Relaxed structures: Fe3Pd2

The amount of Pt in Fe3Pd2 was varied, by putting it in place of one Pd atom (site 2 of 2) in cells of 20 and 10 atoms. In each cell the atoms and the lattice relaxed.

Fe3Pd2 (P4/mmm), spin-polarized, relaxed in r2SCAN (our DFT code):
{"group": "P4/mmm", "cell": {"a": 2.741, "c": 17.791}, "sites": [["Fe", "1a", 0, 0, 0], ["Fe", "1d", 0.5, 0.5, 0.5], ["Fe", "2g", 0, 0, 0.2072], ["Fe", "2g", 0, 0, 0.4124], ["Pd", "2h", 0.5, 0.5, 0.1031], ["Pd", "2h", 0.5, 0.5, 0.312]]}

Fe3Pd2 (P4/mmm), spin-polarized, relaxed in PBEsol (our DFT code):
{"group": "P4/mmm", "cell": {"a": 2.688, "c": 17.74}, "sites": [["Fe", "1a", 0, 0, 0], ["Fe", "1d", 0.5, 0.5, 0.5], ["Fe", "2g", 0, 0, 0.2077], ["Fe", "2g", 0, 0, 0.4147], ["Pd", "2h", 0.5, 0.5, 0.1041], ["Pd", "2h", 0.5, 0.5, 0.312]]}

Fe3Pd2 (P4/mmm), spin-polarized, relaxed in rMS-RPBEl (VASP):
{"group": "P4/mmm", "cell": {"a": 2.743, "c": 17.692}, "sites": [["Fe", "1a", 0, 0, 0], ["Fe", "1d", 0.5, 0.5, 0.5], ["Fe", "2g", 0, 0, 0.2077], ["Fe", "2g", 0, 0, 0.4129], ["Pd", "2h", 0.5, 0.5, 0.1033], ["Pd", "2h", 0.5, 0.5, 0.3128]]}

Pt substituting for Pd (site 2 of 2) in Fe3Pd2 (P4/mmm), 12.5% Pt, spin-polarized, relaxed in r2SCAN (our DFT code):
20
Lattice="-2.743 2.743 0 -2.743 -2.743 0 2.743 0 17.8108" pbc="T T T"
Fe -2.743 0 -0.001
Fe 0 0 -0.001
Pd -1.371 -1.371 1.828
Pd -1.372 1.371 1.838
Fe -2.743 0 3.691
Fe 0 0 3.691
Pd -1.371 1.371 5.548
Pt -1.371 -1.371 5.559
Fe -2.743 0 7.337
Fe 0 0 7.337
Fe -1.372 -1.371 8.909
Fe -1.371 1.371 8.905
Fe -2.743 0 10.471
Fe 0 0 10.471
Pd -1.371 -1.371 12.26
Pd -1.371 1.371 12.256
Fe -2.743 0 14.124
Fe 0 0 14.124
Pd -1.371 -1.371 15.975
Pd -1.371 1.371 15.977

Pt substituting for Pd (site 2 of 2) in Fe3Pd2 (P4/mmm), 12.5% Pt, spin-polarized, relaxed in PBEsol (our DFT code):
20
Lattice="-2.7019 2.7019 0 -2.7019 -2.7019 0 2.7019 0 17.6384" pbc="T T T"
Fe -2.702 0 -0.002
Fe 0 0 -0.002
Pd -1.351 -1.351 1.826
Pd -1.351 1.351 1.837
Fe -2.702 0 3.665
Fe 0 0 3.665
Pt -1.351 -1.351 5.51
Pd -1.351 1.351 5.506
Fe -2.702 0 7.312
Fe 0 0 7.312
Fe -1.351 -1.351 8.822
Fe -1.351 1.351 8.823
Fe -2.702 0 10.327
Fe 0 0 10.327
Pd -1.351 -1.351 12.132
Pd -1.351 1.351 12.131
Fe -2.702 0 13.975
Fe 0 0 13.975
Pd -1.351 -1.351 15.802
Pd -1.351 1.351 15.803

Pt substituting for Pd (site 2 of 2) in Fe3Pd2 (P4/mmm), 25% Pt, spin-polarized, relaxed in r2SCAN (our DFT code):
10
Lattice="2.7497 0 0 0 2.7497 0 0 0 17.7405" pbc="T T T"
Pd 1.375 1.375 1.817
Fe 0 0 3.676
Pt 1.375 1.375 5.539
Fe 0 0 7.32
Fe 1.375 1.375 8.878
Fe 0 0 10.427
Pd 1.375 1.375 12.205
Fe 0 0 14.064
Pd 1.375 1.375 15.91
Fe 0 0 17.736

Pt substituting for Pd (site 2 of 2) in Fe3Pd2 (P4/mmm), 25% Pt, spin-polarized, relaxed in PBEsol (our DFT code):
10
Lattice="2.6933 0 0 0 2.6933 0 0 0 17.7301" pbc="T T T"
Pd 1.347 1.347 1.831
Fe 0 0 3.676
Pt 1.347 1.347 5.533
Fe 0 0 7.359
Fe 1.347 1.347 8.876
Fe 0 0 10.384
Pd 1.347 1.347 12.201
Fe 0 0 14.048
Pd 1.347 1.347 15.883
Fe 0 0 17.725

Pt substituting for Pd (site 2 of 2) in Fe3Pd2 (P4/mmm), 25% Pt, spin-polarized, relaxed in rMS-RPBEl (VASP):
10
Lattice="2.7429 0 0 0 2.7429 0 0 0 17.7054" pbc="T T T"
Pd 1.371 1.371 1.822
Fe 0 0 3.678
Pt 1.371 1.371 5.537
Fe 0 0 7.31
Fe 1.371 1.371 8.857
Fe 0 0 10.397
Pd 1.371 1.371 12.171
Fe 0 0 14.029
Pd 1.371 1.371 15.876
Fe 0 0 17.704
